Relaxed structures from a DFT study of Mn at the coincidence interface of Cu(111) with Al-terminated wurtzite AlN(0001)

They can include metastable forms and reference structures, such as a clean host or a free molecule. Learned potentials proposed many of the starting structures, and made any amorphous part.

A periodic cell (Al36Cu90MnN36, net moment 4.1 μB), relaxed in r2SCAN with the first 31 atoms held:
163
Lattice="8.849 2.1896 0 -6.3207 6.5687 0 0 0 24.834" pbc="T T T"
Al -0.415 1.695 21.163
Al 2.532 2.424 21.188
Al 5.483 3.158 21.188
Al -2.521 3.887 21.188
Al 0.422 4.62 21.188
Al 3.372 5.347 21.188
Al -4.635 6.074 21.163
Al -1.684 6.802 21.188
Al 1.267 7.54 21.163
N 2.532 8.752 21.696
N -2.098 2.185 21.773
N 0.848 2.913 21.769
N 1.684 5.836 21.773
N 4.638 6.561 21.769
N -3.369 7.286 21.773
N -0.419 8.024 21.769
N 3.796 3.643 21.854
N -1.261 5.103 21.875
Cu 6.308 2.039 23.657
Cu -1.423 2.164 23.677
Cu 3.806 2.225 23.672
Cu 1.15 2.269 23.657
Cu 2.563 4.343 23.672
Cu 5.019 4.361 23.672
Cu 1.365 6.432 23.677
Cu 3.929 6.621 23.657
Cu -3.725 6.712 23.677
Cu 2.532 8.752 23.653
Cu -0.07 4.348 23.751
Cu -2.51 4.449 23.751
Cu -1.202 6.512 23.751
Cu 5.039 1.447 0.898
Cu -0.023 1.454 0.855
Cu 2.497 1.489 0.88
Cu -1.275 3.623 0.938
Cu 3.791 3.645 0.902
Cu 6.305 3.601 0.882
Cu 1.265 3.663 0.9
Cu 0.024 5.835 0.936
Cu 2.573 5.841 0.881
Cu 5.072 5.822 0.899
Cu -5.047 5.853 0.855
Cu -2.543 5.854 0.936
Cu 1.275 8.004 0.855
Cu 1.257 0.721 2.947
Cu 7.58 2.911 2.946
Cu 2.524 7.293 2.945
Cu -2.537 2.904 2.974
Cu -0.001 2.908 2.969
Cu 2.522 2.909 2.961
Cu 5.048 2.913 2.96
Cu -3.801 5.098 2.965
Cu -1.269 5.101 2.985
Cu 1.266 5.101 2.971
Cu 3.788 5.101 2.962
Cu -2.535 7.298 2.97
Cu -0.006 7.297 2.966
Cu -1.279 2.185 5.027
Cu 1.254 2.175 5.021
Cu 3.784 2.182 5.024
Cu 6.301 2.191 5.01
Cu -2.542 4.374 5.043
Cu -0.013 4.368 5.043
Cu 2.513 4.357 5.015
Cu 5.038 4.376 5.027
Cu -3.793 6.563 5.014
Cu -1.271 6.561 5.042
Cu 1.248 6.556 5.018
Cu 3.777 6.558 5.014
Cu 2.515 8.751 5.003
Cu 1.228 8.025 7.049
Cu -0.022 1.45 7.077
Cu 2.521 1.453 7.082
Cu 5.035 1.455 7.095
Cu -1.288 3.645 7.117
Cu 1.245 3.63 7.094
Cu 3.772 3.638 7.083
Cu 6.288 3.653 7.081
Cu -5.059 5.835 7.053
Cu -2.534 5.833 7.115
Cu -0.015 5.826 7.119
Cu 2.507 5.806 7.059
Cu 5.031 5.835 7.101
Cu 1.254 0.745 9.114
Cu 5.024 2.913 9.15
Cu 7.534 2.938 9.112
Mn 2.494 7.281 9.127
Cu -2.563 2.921 9.173
Cu -0.022 2.913 9.157
Cu 2.52 2.918 9.15
Cu -3.793 5.097 9.164
Cu -1.284 5.098 9.224
Cu 1.233 5.068 9.174
Cu 3.779 5.073 9.152
Cu -2.56 7.296 9.176
Cu -0.065 7.286 9.16
Cu -0.033 0.034 11.151
Cu -1.277 2.195 11.21
Cu 1.248 2.176 11.2
Cu 6.304 2.203 11.197
Cu -3.844 6.544 11.22
Cu 1.197 6.581 11.246
Cu 3.745 6.551 11.235
Cu 3.768 2.179 11.28
Cu -2.571 4.364 11.335
Cu -0.023 4.371 11.326
Cu 2.491 4.375 11.281
Cu 5.031 4.377 11.283
Cu -1.31 6.572 11.335
Al 2.971 0.736 13.593
Al 0.84 2.911 13.597
Al 3.8 3.639 13.577
Al -4.189 4.375 13.607
Al 6.731 4.369 13.599
Al -1.252 5.1 13.601
Al 1.706 5.806 13.605
Al -6.309 6.556 13.635
Al -0.411 8.003 13.592
N 2.532 2.429 14.248
N 5.483 3.142 14.246
N 1.276 7.518 14.247
N -0.425 1.694 14.25
N -2.513 3.884 14.26
N 0.429 4.608 14.259
N 3.392 5.343 14.252
N -4.615 6.08 14.251
N -1.675 6.8 14.257
Al 2.536 2.425 16.15
Al 5.484 3.152 16.149
Al -0.418 1.696 16.157
Al -2.52 3.885 16.159
Al 0.428 4.609 16.158
Al 3.381 5.342 16.154
Al -4.622 6.075 16.158
Al -1.676 6.803 16.156
Al 1.27 7.527 16.156
N 0.852 2.909 16.769
N 3.8 3.639 16.766
N 6.744 4.37 16.769
N -1.256 5.1 16.771
N 1.694 5.824 16.768
N 4.643 6.559 16.769
N -3.359 7.293 16.769
N -0.415 8.02 16.768
N 2.535 8.748 16.757
Al 0.851 2.912 18.67
Al 3.798 3.641 18.662
Al 6.745 4.374 18.669
Al -1.258 5.102 18.666
Al 1.689 5.828 18.669
Al 4.641 6.559 18.67
Al -3.362 7.292 18.669
Al -0.418 8.023 18.669
Al 2.534 8.75 18.663
N -0.417 1.699 19.26
N 2.54 2.428 19.286
N 5.478 3.159 19.285
N -2.52 3.89 19.287
N 0.421 4.615 19.287
N 3.376 5.338 19.285
N -4.626 6.074 19.26
N -1.677 6.8 19.287
N 1.266 7.531 19.26

A periodic cell (Al36Cu90MnN36, net moment 4 μB), relaxed in r2SCAN with the first 31 atoms held:
163
Lattice="8.849 2.1896 0 -6.3207 6.5687 0 0 0 24.834" pbc="T T T"
Al -0.415 1.695 21.163
Al 2.532 2.424 21.188
Al 5.483 3.158 21.188
Al -2.521 3.887 21.188
Al 0.422 4.62 21.188
Al 3.372 5.347 21.188
Al -4.635 6.074 21.163
Al -1.684 6.802 21.188
Al 1.267 7.54 21.163
N 2.532 8.752 21.696
N -2.098 2.185 21.773
N 0.848 2.913 21.769
N 1.684 5.836 21.773
N 4.638 6.561 21.769
N -3.369 7.286 21.773
N -0.419 8.024 21.769
N 3.796 3.643 21.854
N -1.261 5.103 21.875
Cu 6.308 2.039 23.657
Cu -1.423 2.164 23.677
Cu 3.806 2.225 23.672
Cu 1.15 2.269 23.657
Cu 2.563 4.343 23.672
Cu 5.019 4.361 23.672
Cu 1.365 6.432 23.677
Cu 3.929 6.621 23.657
Cu -3.725 6.712 23.677
Cu 2.532 8.752 23.653
Cu -0.07 4.348 23.751
Cu -2.51 4.449 23.751
Cu -1.202 6.512 23.751
Cu -0.023 1.448 0.855
Cu 5.038 1.441 0.9
Cu 2.497 1.485 0.882
Cu -1.276 3.617 0.934
Cu 3.792 3.639 0.903
Cu 6.306 3.594 0.88
Cu 1.266 3.66 0.898
Cu -5.047 5.848 0.855
Cu -2.545 5.85 0.934
Cu 0.024 5.83 0.936
Cu 2.573 5.836 0.882
Cu 5.072 5.818 0.898
Cu 1.274 7.999 0.855
Cu 1.256 0.711 2.948
Cu 7.582 2.897 2.948
Cu 2.524 7.282 2.947
Cu -2.536 2.89 2.967
Cu 0 2.899 2.961
Cu 2.523 2.904 2.963
Cu 5.051 2.9 2.963
Cu -3.803 5.087 2.966
Cu -1.272 5.09 2.977
Cu 1.267 5.093 2.972
Cu 3.79 5.09 2.963
Cu -2.54 7.286 2.971
Cu -0.005 7.285 2.966
Cu -1.273 2.168 5.017
Cu 1.255 2.164 5.014
Cu 3.784 2.166 5.018
Cu 6.311 2.167 5.018
Cu -2.544 4.351 5.03
Cu -0.017 4.354 5.03
Cu 2.515 4.351 5.022
Cu 5.043 4.356 5.023
Cu -3.803 6.542 5.021
Cu -1.276 6.542 5.035
Cu 1.25 6.541 5.025
Cu 3.776 6.542 5.022
Cu 2.517 8.732 5.011
Cu -0.014 1.433 7.071
Cu 2.516 1.431 7.069
Cu 5.039 1.431 7.081
Cu -1.29 3.622 7.104
Cu 1.239 3.623 7.079
Cu 3.773 3.62 7.073
Cu 6.304 3.627 7.07
Cu -5.071 5.803 7.079
Cu -2.546 5.797 7.098
Cu -0.023 5.804 7.108
Cu 2.507 5.8 7.085
Cu 5.033 5.805 7.098
Cu 1.244 7.995 7.074
Cu 1.259 0.692 9.114
Cu -0.024 2.894 9.139
Cu 2.497 2.893 9.116
Cu 5.037 2.902 9.118
Cu 7.566 2.893 9.107
Cu -2.553 7.246 9.135
Cu 2.497 7.251 9.114
Cu -2.56 2.887 9.164
Cu -3.821 5.055 9.165
Cu -1.291 5.069 9.205
Cu 1.234 5.073 9.165
Cu 3.758 5.055 9.156
Cu -0.041 7.272 9.151
Cu 2.51 8.713 11.122
Cu -1.293 2.15 11.197
Cu 1.205 2.121 11.18
Mn 3.765 2.145 11.222
Cu 6.329 2.177 11.194
Cu -3.827 6.491 11.243
Cu 3.733 6.526 11.214
Cu 1.228 6.552 11.21
Cu -2.555 4.342 11.325
Cu -0.018 4.322 11.312
Cu 2.466 4.35 11.293
Cu 5.03 4.377 11.288
Cu -1.263 6.516 11.313
Al 0.853 2.92 13.579
Al 3.807 3.678 13.614
Al -4.196 4.388 13.595
Al 6.732 4.376 13.594
Al -1.251 5.101 13.599
Al 1.704 5.821 13.594
Al -6.315 6.563 13.616
Al -3.358 7.287 13.627
Al -0.417 8.011 13.598
N -0.417 1.704 14.236
N 2.546 2.434 14.24
N 1.271 7.529 14.244
N 5.486 3.152 14.257
N -2.519 3.891 14.253
N 0.434 4.614 14.251
N 3.386 5.369 14.265
N -4.629 6.081 14.26
N -1.672 6.799 14.266
Al -0.415 1.701 16.147
Al 2.54 2.43 16.15
Al 5.487 3.157 16.157
Al -2.522 3.89 16.155
Al 0.431 4.614 16.152
Al 3.379 5.354 16.161
Al -4.627 6.077 16.163
Al -1.673 6.805 16.163
Al 1.269 7.533 16.153
N -2.101 2.187 16.766
N 0.855 2.913 16.764
N 3.801 3.647 16.766
N -4.204 4.374 16.775
N -1.254 5.101 16.77
N 1.691 5.831 16.769
N -6.317 6.565 16.758
N -3.36 7.297 16.767
N -0.414 8.025 16.772
Al -2.102 2.188 18.668
Al 0.852 2.915 18.667
Al 3.798 3.644 18.663
Al -4.207 4.372 18.674
Al -1.257 5.102 18.665
Al 1.688 5.831 18.67
Al -6.316 6.564 18.663
Al -3.362 7.294 18.669
Al -0.417 8.025 18.671
N -0.416 1.702 19.26
N 2.541 2.43 19.285
N 5.479 3.162 19.285
N -2.518 3.892 19.288
N 0.422 4.616 19.287
N 3.375 5.341 19.285
N -4.626 6.077 19.26
N -1.677 6.801 19.286
N 1.267 7.534 19.261

A slab (Al36Cu90MnN36, net moment 4.2 μB), relaxed in r2SCAN with the first 31 atoms held:
163
Lattice="8.849 2.1896 0 -6.3207 6.5687 0 0 0 35.53" pbc="T T F"
Al -0.415 1.694 14.159
Al 2.531 2.423 14.184
Al 5.483 3.157 14.184
Al -2.521 3.886 14.184
Al 0.422 4.619 14.184
Al 3.371 5.346 14.184
Al -4.636 6.073 14.159
Al -1.685 6.801 14.184
Al 1.267 7.539 14.159
N 2.531 8.751 14.692
N -2.099 2.185 14.769
N 0.847 2.913 14.765
N 3.795 3.642 14.85
N 1.684 5.836 14.769
N 4.637 6.56 14.765
N -3.369 7.286 14.769
N -0.42 8.023 14.765
N -1.261 5.102 14.871
Cu 2.531 8.751 16.649
Cu 6.308 2.038 16.653
Cu -1.423 2.163 16.673
Cu 3.805 2.225 16.668
Cu 1.149 2.268 16.653
Cu -0.071 4.347 16.747
Cu 2.562 4.343 16.668
Cu -2.511 4.448 16.747
Cu 5.018 4.36 16.668
Cu 1.365 6.431 16.673
Cu -1.203 6.511 16.747
Cu 3.928 6.621 16.653
Cu -3.726 6.712 16.673
Al 0.844 2.91 6.504
Al 3.796 3.642 6.502
Al -1.262 5.102 6.501
Al 4.638 6.563 6.504
Al -0.417 8.021 6.504
Al 2.531 8.751 6.513
Al 6.747 4.372 6.877
Al 1.688 5.833 6.879
Al -3.369 7.29 6.875
N -0.398 1.691 7.237
N 2.526 2.446 7.229
N 5.466 3.141 7.23
N -2.531 3.906 7.23
N 0.409 4.6 7.23
N 3.394 5.339 7.23
N -4.647 6.059 7.237
N -1.662 6.799 7.23
N 1.261 7.555 7.237
Al -0.396 1.69 9.166
Al 2.526 2.448 9.156
Al 5.464 3.139 9.157
Al -2.532 3.908 9.157
Al 0.408 4.598 9.156
Al 3.396 5.338 9.157
Al -4.648 6.058 9.166
Al -1.66 6.799 9.156
Al 1.26 7.557 9.166
N 6.742 4.373 9.716
N 1.688 5.828 9.716
N -3.366 7.293 9.716
N 0.849 2.914 9.766
N 3.795 3.642 9.762
N -1.261 5.102 9.762
N 4.638 6.558 9.766
N -0.422 8.023 9.766
N 2.531 8.751 9.763
Al 0.849 2.914 11.678
Al 3.795 3.642 11.669
Al 6.743 4.375 11.658
Al -1.261 5.102 11.67
Al 1.686 5.829 11.658
Al 4.638 6.558 11.679
Al -3.365 7.291 11.658
Al -0.422 8.023 11.679
Al 2.531 8.751 11.677
N -0.423 1.702 12.238
N -4.625 6.076 12.238
N 1.264 7.528 12.238
N 2.539 2.424 12.262
N 5.478 3.163 12.262
N -2.521 3.887 12.264
N 0.421 4.618 12.264
N 3.369 5.339 12.262
N -1.684 6.801 12.264
Cu -0.021 1.45 18.685
Cu 5.039 1.443 18.733
Cu 2.498 1.489 18.714
Cu 3.794 3.64 18.738
Cu 6.306 3.593 18.712
Cu 1.269 3.662 18.731
Cu 2.579 5.837 18.712
Cu 5.077 5.817 18.729
Cu -5.044 5.851 18.685
Cu 1.278 7.999 18.686
Cu -1.274 3.617 18.765
Cu 0.028 5.832 18.766
Cu -2.54 5.852 18.767
Cu 1.259 0.715 20.783
Cu -2.531 2.893 20.805
Cu 0.004 2.901 20.797
Cu 2.527 2.908 20.803
Cu 5.053 2.901 20.804
Cu 7.585 2.899 20.781
Cu -3.799 5.093 20.796
Cu -1.264 5.094 20.811
Cu 1.275 5.097 20.806
Cu 3.798 5.095 20.8
Cu -2.537 7.292 20.809
Cu -0.001 7.289 20.8
Cu 2.53 7.285 20.778
Cu 2.521 8.732 22.843
Cu -1.268 2.167 22.856
Cu 1.26 2.168 22.857
Cu 3.786 2.171 22.872
Cu 6.316 2.172 22.863
Cu -2.54 4.362 22.857
Cu -0.003 4.358 22.862
Cu 2.531 4.361 22.861
Cu 5.053 4.358 22.869
Cu -1.271 6.55 22.868
Cu 1.259 6.548 22.86
Cu 3.784 6.549 22.857
Cu -3.802 6.551 22.86
Cu -0.009 1.429 24.913
Cu 2.515 1.444 24.935
Cu 5.048 1.442 24.932
Cu -1.283 3.637 24.915
Cu 1.266 3.635 24.919
Cu 3.79 3.632 24.935
Cu 6.318 3.633 24.934
Cu -5.067 5.819 24.921
Cu -2.543 5.825 24.926
Cu -0.01 5.816 24.932
Cu 2.521 5.822 24.926
Cu 5.044 5.823 24.927
Cu 1.254 8.005 24.923
Cu 1.273 0.688 26.995
Cu -2.566 2.887 26.994
Mn -0.012 2.895 27.037
Cu 2.541 2.9 26.999
Cu 5.052 2.893 26.992
Cu 7.565 2.871 26.995
Cu -3.803 5.077 26.985
Cu -1.294 5.105 26.993
Cu 1.256 5.112 26.994
Cu 3.77 5.088 26.988
Cu -2.541 7.283 26.99
Cu -0.018 7.271 26.989
Cu 2.522 7.281 26.985
Cu 3.787 2.162 29.041
Cu 6.304 2.161 29.041
Cu -2.536 4.349 29.031
Cu 2.509 4.353 29.034
Cu 5.032 4.352 29.035
Cu -3.795 6.535 29.035
Cu 3.78 6.544 29.029
Cu -1.276 6.55 29.039
Cu 1.255 6.556 29.034
Cu 2.519 8.739 29.033
Cu -1.291 2.156 29.097
Cu 1.266 2.155 29.099
Cu -0.012 4.372 29.096

A slab (Al36Cu90MnN36, net moment 4.5 μB), relaxed in r2SCAN with the first 31 atoms held:
163
Lattice="8.849 2.1896 0 -6.3207 6.5687 0 0 0 35.53" pbc="T T F"
Al -0.415 1.694 14.159
Al 2.531 2.423 14.184
Al 5.483 3.157 14.184
Al -2.521 3.886 14.184
Al 0.422 4.619 14.184
Al 3.371 5.346 14.184
Al -4.636 6.073 14.159
Al -1.685 6.801 14.184
Al 1.267 7.539 14.159
N 2.531 8.751 14.692
N -2.099 2.185 14.769
N 0.847 2.913 14.765
N 3.795 3.642 14.85
N 1.684 5.836 14.769
N 4.637 6.56 14.765
N -3.369 7.286 14.769
N -0.42 8.023 14.765
N -1.261 5.102 14.871
Cu 2.531 8.751 16.649
Cu 6.308 2.038 16.653
Cu -1.423 2.163 16.673
Cu 3.805 2.225 16.668
Cu 1.149 2.268 16.653
Cu -0.071 4.347 16.747
Cu 2.562 4.343 16.668
Cu -2.511 4.448 16.747
Cu 5.018 4.36 16.668
Cu 1.365 6.431 16.673
Cu -1.203 6.511 16.747
Cu 3.928 6.621 16.653
Cu -3.726 6.712 16.673
Al 0.844 2.911 6.504
Al 3.796 3.642 6.502
Al -1.262 5.102 6.501
Al 4.638 6.563 6.504
Al -0.417 8.021 6.504
Al 2.531 8.751 6.513
Al 6.747 4.372 6.878
Al 1.688 5.833 6.879
Al -3.369 7.291 6.876
N -0.398 1.691 7.237
N 2.526 2.446 7.229
N 5.466 3.141 7.23
N -2.531 3.906 7.23
N 0.409 4.601 7.23
N 3.394 5.339 7.23
N -4.647 6.059 7.237
N -1.662 6.799 7.23
N 1.261 7.555 7.237
Al -0.396 1.69 9.166
Al 2.526 2.448 9.157
Al 5.464 3.14 9.157
Al -2.532 3.908 9.157
Al 0.408 4.598 9.157
Al 3.396 5.338 9.157
Al -4.648 6.058 9.166
Al -1.66 6.799 9.156
Al 1.26 7.558 9.166
N 6.742 4.373 9.716
N 1.688 5.829 9.716
N -3.366 7.293 9.716
N 0.849 2.915 9.766
N 3.795 3.642 9.762
N -1.261 5.102 9.762
N 4.638 6.558 9.766
N -0.422 8.023 9.766
N 2.531 8.751 9.763
Al 0.849 2.914 11.678
Al 3.795 3.642 11.669
Al 6.743 4.375 11.658
Al -1.261 5.102 11.67
Al 1.686 5.829 11.658
Al 4.638 6.558 11.679
Al -3.365 7.291 11.658
Al -0.422 8.023 11.678
Al 2.531 8.751 11.677
N -0.423 1.702 12.237
N -4.625 6.076 12.238
N 1.264 7.528 12.237
N 2.539 2.424 12.262
N 5.478 3.163 12.262
N -2.521 3.887 12.264
N 0.421 4.618 12.264
N 3.369 5.339 12.262
N -1.684 6.801 12.264
Cu 5.04 1.443 18.731
Cu -0.021 1.452 18.686
Cu 2.499 1.49 18.714
Cu 3.795 3.641 18.737
Cu 6.307 3.594 18.712
Cu 1.269 3.662 18.731
Cu 2.58 5.839 18.713
Cu 5.076 5.817 18.73
Cu -5.042 5.851 18.686
Cu 1.279 7.999 18.686
Cu -1.273 3.618 18.766
Cu 0.028 5.832 18.767
Cu -2.539 5.852 18.766
Cu 1.261 0.717 20.781
Cu -2.53 2.894 20.805
Cu 0.006 2.902 20.8
Cu 2.528 2.909 20.803
Cu 5.055 2.903 20.801
Cu 7.587 2.901 20.78
Cu -3.795 5.092 20.798
Cu -1.262 5.094 20.812
Cu 1.276 5.098 20.807
Cu 3.797 5.094 20.802
Cu -2.534 7.293 20.806
Cu 0.001 7.29 20.799
Cu 2.532 7.287 20.78
Cu 2.525 8.74 22.846
Cu -1.266 2.169 22.858
Cu 1.263 2.17 22.859
Cu 3.79 2.172 22.866
Cu 6.318 2.174 22.858
Cu -2.531 4.358 22.864
Cu 0 4.359 22.869
Cu 2.527 4.359 22.869
Cu 5.052 4.359 22.866
Cu -3.798 6.551 22.854
Cu -1.267 6.551 22.865
Cu 1.262 6.552 22.858
Cu 3.788 6.55 22.855
Cu -0.006 1.443 24.92
Cu 2.522 1.443 24.923
Cu 5.052 1.444 24.926
Cu -1.269 3.632 24.931
Cu 1.258 3.632 24.934
Cu 3.787 3.632 24.933
Cu 6.315 3.634 24.926
Cu -5.064 5.823 24.913
Cu -2.535 5.822 24.922
Cu -0.005 5.822 24.931
Cu 2.522 5.822 24.924
Cu 5.05 5.823 24.924
Cu 1.258 8.012 24.918
Cu 1.254 0.705 26.973
Cu -2.535 2.899 26.983
Cu -0.009 2.902 27
Cu 2.517 2.898 26.986
Cu 5.049 2.897 26.987
Cu 7.577 2.893 26.976
Cu -3.805 5.089 26.973
Cu -1.269 5.085 26.999
Cu 1.25 5.084 27
Cu 3.787 5.09 26.979
Cu -2.541 7.279 26.977
Cu -0.008 7.274 26.983
Cu 2.521 7.277 26.973
Cu -1.286 2.133 29.025
Cu 1.279 2.138 29.026
Cu 3.782 2.175 29.029
Cu 6.306 2.16 29.028
Cu -2.573 4.349 29.024
Cu 2.554 4.36 29.028
Cu 5.057 4.354 29.029
Cu -3.798 6.535 29.02
Cu 3.773 6.548 29.022
Cu -1.294 6.573 29.025
Cu 1.267 6.58 29.025
Cu 2.528 8.742 29.021
Mn -0.009 4.356 29.266

A slab (Al36Cu91MnN36, net moment 3.1 μB), relaxed in r2SCAN with the first 31 atoms held:
164
Lattice="8.849 2.1896 0 -6.3207 6.5687 0 0 0 35.53" pbc="T T F"
Al -0.415 1.694 14.159
Al 2.531 2.423 14.184
Al 5.483 3.157 14.184
Al -2.521 3.886 14.184
Al 0.422 4.619 14.184
Al 3.371 5.346 14.184
Al -4.636 6.073 14.159
Al -1.685 6.801 14.184
Al 1.267 7.539 14.159
N 2.531 8.751 14.692
N -2.099 2.185 14.769
N 0.847 2.913 14.765
N 3.795 3.642 14.85
N 1.684 5.836 14.769
N 4.637 6.56 14.765
N -3.369 7.286 14.769
N -0.42 8.023 14.765
N -1.261 5.102 14.871
Cu 2.531 8.751 16.649
Cu 6.308 2.038 16.653
Cu -1.423 2.163 16.673
Cu 3.805 2.225 16.668
Cu 1.149 2.268 16.653
Cu -0.071 4.347 16.747
Cu 2.562 4.343 16.668
Cu -2.511 4.448 16.747
Cu 5.018 4.36 16.668
Cu 1.365 6.431 16.673
Cu -1.203 6.511 16.747
Cu 3.928 6.621 16.653
Cu -3.726 6.712 16.673
Mn -2.507 3.781 4.491
Al -0.016 0.027 6.541
Al 5.907 1.485 6.538
Al 0.832 2.889 6.506
Al 3.861 3.67 6.55
Al -1.326 5.037 6.532
Al -2.124 2.224 6.618
Al -4.151 4.34 6.564
Al -3.365 7.293 6.863
Al 1.68 5.836 6.968
N -0.424 1.707 7.235
N 2.55 2.464 7.192
N 0.396 4.596 7.185
N 3.39 5.35 7.228
N -4.652 6.054 7.192
N -1.652 6.787 7.189
N 1.263 7.564 7.237
N 5.497 3.152 7.263
N -2.537 3.889 7.373
Al -0.424 1.701 9.143
Al 2.532 2.454 9.141
Al 0.391 4.587 9.142
Al -4.651 6.055 9.148
Al -1.655 6.793 9.137
Al 5.489 3.157 9.157
Al -2.53 3.882 9.215
Al 3.405 5.339 9.167
Al 1.256 7.57 9.175
N 0.849 2.911 9.747
N 1.681 5.824 9.683
N -3.365 7.292 9.685
N 0.006 0.001 9.751
N 3.801 3.642 9.756
N 6.748 4.363 9.784
N -1.257 5.107 9.775
N 4.628 6.565 9.784
N -0.428 8.022 9.762
Al 1.683 5.827 11.649
Al -3.364 7.291 11.646
Al 0.848 2.912 11.668
Al 3.797 3.641 11.666
Al 6.747 4.37 11.683
Al -1.259 5.105 11.675
Al -6.316 6.567 11.668
Al 4.634 6.562 11.688
Al -0.425 8.024 11.675
N -0.415 1.701 12.248
N -4.625 6.082 12.238
N 1.265 7.528 12.228
N 2.539 2.423 12.254
N 5.474 3.159 12.273
N -2.522 3.891 12.271
N 0.424 4.616 12.262
N 3.364 5.338 12.259
N -1.686 6.803 12.264
Cu 5.04 1.444 18.731
Cu -0.02 1.452 18.686
Cu 2.5 1.49 18.714
Cu 3.796 3.642 18.737
Cu 6.307 3.594 18.712
Cu 1.27 3.663 18.731
Cu 2.58 5.84 18.713
Cu 5.077 5.818 18.73
Cu -5.042 5.851 18.686
Cu 1.279 8 18.686
Cu -1.272 3.618 18.765
Cu 0.029 5.833 18.766
Cu -2.539 5.853 18.766
Cu 1.262 0.717 20.782
Cu -2.529 2.895 20.805
Cu 0.006 2.903 20.799
Cu 2.528 2.91 20.802
Cu 5.056 2.904 20.802
Cu 7.588 2.902 20.781
Cu -3.795 5.094 20.799
Cu -1.262 5.096 20.81
Cu 1.277 5.1 20.806
Cu 3.798 5.096 20.802
Cu -2.535 7.294 20.806
Cu 0.002 7.292 20.798
Cu 2.533 7.289 20.781
Cu 2.526 8.742 22.849
Cu -1.265 2.171 22.857
Cu 1.264 2.171 22.858
Cu 3.79 2.174 22.867
Cu 6.319 2.175 22.858
Cu -2.531 4.361 22.863
Cu 0.001 4.362 22.863
Cu 2.528 4.362 22.867
Cu 5.053 4.361 22.867
Cu -3.797 6.552 22.857
Cu -1.267 6.553 22.863
Cu 1.263 6.554 22.857
Cu 3.788 6.553 22.858
Cu -0.006 1.445 24.921
Cu 2.523 1.445 24.926
Cu 5.052 1.446 24.926
Cu -1.269 3.634 24.924
Cu 1.259 3.634 24.926
Cu 3.788 3.635 24.932
Cu 6.316 3.636 24.926
Cu -5.063 5.825 24.921
Cu -2.535 5.825 24.924
Cu -0.005 5.825 24.924
Cu 2.522 5.825 24.926
Cu 5.05 5.826 24.927
Cu 1.26 8.015 24.921
Cu 1.255 0.71 26.982
Cu -2.537 2.9 26.982
Cu -0.008 2.899 26.982
Cu 2.52 2.899 26.985
Cu 5.049 2.899 26.984
Cu 7.577 2.899 26.982
Cu -3.802 5.09 26.982
Cu -1.273 5.09 26.98
Cu 1.255 5.089 26.982
Cu 3.783 5.089 26.985
Cu -2.537 7.279 26.982
Cu -0.008 7.279 26.981
Cu 2.519 7.279 26.982
Cu -1.272 2.168 29.023
Cu 1.256 2.167 29.025
Cu 3.785 2.168 29.025
Cu 6.314 2.169 29.024
Cu -2.537 4.358 29.023
Cu -0.009 4.357 29.023
Cu 2.52 4.358 29.025
Cu 5.049 4.358 29.025
Cu -3.8 6.547 29.024
Cu -1.272 6.548 29.023
Cu 1.256 6.547 29.024
Cu 3.784 6.548 29.025
Cu 2.521 8.737 29.024
